Relaxed crystal structures

Ba2Mn2CuAlP4 (P42/nmc), relaxed in r2SCAN:
{"group": "P4_2/nmc", "origin": 1, "cell": {"a": 3.964, "c": 26.473}, "sites": [["Ba", "4d", 0, 0.5, 0.8753], ["Cu", "2a", 0, 0, 0], ["Al", "2b", 0, 0, 0.5], ["Mn", "4c", 0, 0, 0.25], ["P", "4d", 0, 0.5, 0.053], ["P", "4d", 0, 0.5, 0.1974]]}

Ba2Mn2CuGaP4 (P42/nmc), relaxed in r2SCAN:
{"group": "P4_2/nmc", "origin": 1, "cell": {"a": 3.977, "c": 26.381}, "sites": [["Ba", "4d", 0, 0.5, 0.8756], ["Cu", "2a", 0, 0, 0], ["Ga", "2b", 0, 0, 0.5], ["Mn", "4c", 0, 0, 0.25], ["P", "4d", 0, 0.5, 0.054], ["P", "4d", 0, 0.5, 0.1974]]}

Ba2Mn2CuAlP4 (Pccm), relaxed in r2SCAN:
{"group": "Pccm", "cell": {"a": 13.144, "b": 5.602, "c": 5.684}, "sites": [["Ba", "4q", 0.2486, 0.7464, 0], ["Al", "2e", 0, 0, 0.25], ["Cu", "2g", 0, 0.5, 0.25], ["Mn", "2f", 0.5, 0, 0.25], ["Mn", "2h", 0.5, 0.5, 0.25], ["P", "4q", 0.1045, 0.2416, 0], ["P", "4q", 0.3946, 0.2497, 0]]}
